Relaxed surfaces of MnZnF6 (R-3)

Miller indices refer to the conventional cell with roughly a = 5.0 Å, c = 13.2 Å. A slab's termination, or an adsorbate's site, needn't be the most stable one. Unless it was free, the lattice is the bulk crystal's, which may come from another functional.

A (01-12) slab (18 F, 3 Mn and 3 Zn atoms, net moment 9 μB), relaxed in r2SCAN+rVV10:
24
Lattice="4.8422 0 0 0 5.236 0 0 0 24.702" pbc="T T F"
F 0.584 0.6 7.106
F 3.924 2.29 8.24
F 3.331 5.017 8.276
Mn 4.81 0.76 8.708
Zn 2.454 3.395 8.942
F 1.424 1.749 9.19
F 0.808 4.447 9.204
F 4.19 0.946 10.45
F 3.209 3.572 10.74
F 1.622 0.049 11.816
F 0.992 2.808 11.78
Zn 0 1.137 12.351
Mn 2.421 3.755 12.351
F 3.22 2.225 12.886
F 3.85 4.703 12.922
F 1.634 3.938 13.962
F 0.652 1.328 14.252
F 3.418 0.525 15.512
F 4.034 3.063 15.498
Zn 2.388 4.115 15.76
Mn 0.032 1.515 15.994
F 1.511 2.493 16.426
F 0.918 5.221 16.462
F 4.258 1.674 17.596

A (0001) slab (36 F, 6 Mn and 6 Zn atoms, net moment 18 μB), relaxed in r2SCAN+rVV10:
48
Lattice="4.8422 0 0 0 8.3869 0 0 0 27.5618" pbc="T T F"
F 3.158 0.324 8.227
F 0.746 6.738 8.236
F 0.934 1.49 8.296
F 3.114 2.836 8.343
F 3.423 5.47 8.315
F 0.773 4.182 8.355
Zn 0.02 8.305 9.072
Mn 2.421 1.61 9.283
Mn 0.014 5.403 9.262
F 1.678 0.134 10.308
F 4.076 6.904 10.322
F 3.941 1.433 10.352
F 1.469 5.623 10.429
F 1.662 2.705 10.485
F 4.115 4.253 10.465
Zn 2.425 6.928 11.511
Zn 4.839 2.845 11.613
F 0.653 1.323 12.731
F 3.182 2.925 12.737
F 3.128 5.488 12.736
F 0.837 7.176 12.734
F 3.388 8.271 12.698
F 0.937 4.172 12.76
Mn 0 0 13.781
Mn 2.421 4.193 13.781
F 4.005 1.211 14.827
F 1.715 2.899 14.826
F 3.905 4.215 14.802
F 1.66 5.462 14.824
F 4.19 7.064 14.831
F 1.454 0.115 14.864
Zn 0.003 5.542 15.949
Zn 2.418 1.459 16.051
F 3.373 2.764 17.133
F 0.727 4.134 17.096
F 3.181 5.682 17.077
F 0.766 1.483 17.24
F 0.901 6.954 17.21
F 3.164 8.252 17.254
Mn 4.829 2.984 18.3
Mn 2.421 6.777 18.279
Zn 4.822 0.082 18.49
F 1.419 2.917 19.247
F 4.069 4.205 19.206
F 1.728 5.551 19.219
F 4.097 1.649 19.325
F 3.908 6.897 19.266
F 1.684 8.063 19.335

A (01-12) slab (30 F, 5 Mn and 5 Zn atoms, net moment 15 μB), relaxed in r2SCAN+rVV10 with the first 14 atoms held:
40
Lattice="4.8422 0 0 0 5.236 0 0 0 31.7935" pbc="T T F"
F 3.214 2.206 12.842
F 3.893 4.676 12.855
F 1.742 3.943 14.016
F 0.679 1.328 14.231
F 3.37 0.595 15.393
F 4.049 3.065 15.406
Mn 0 1.516 15.897
Zn 2.421 4.134 15.897
F 1.472 2.437 16.401
F 0.793 5.203 16.387
F 4.163 1.704 17.562
F 3.1 4.325 17.777
F 0.949 3.592 18.938
F 1.628 0.826 18.952
F 0.597 0.601 7.08
F 3.919 2.285 8.206
F 3.335 5.01 8.238
Mn 4.809 0.758 8.677
Zn 2.452 3.394 8.914
F 1.414 1.752 9.177
F 0.807 4.451 9.185
F 4.176 0.945 10.412
F 3.162 3.566 10.723
F 1.629 0.059 11.847
F 0.967 2.827 11.827
Zn 4.831 1.135 12.301
Mn 2.425 3.755 12.364
Mn 2.417 4.513 19.429
Zn 0.012 1.898 19.493
F 3.214 2.974 19.946
F 3.875 0.205 19.967
F 1.681 4.702 21.071
F 0.666 2.088 21.382
F 3.428 1.28 22.617
F 4.035 3.818 22.608
Zn 2.39 4.874 22.879
Mn 0.033 2.274 23.117
F 0.923 0.747 23.588
F 1.507 3.258 23.555
F 4.245 2.431 24.713
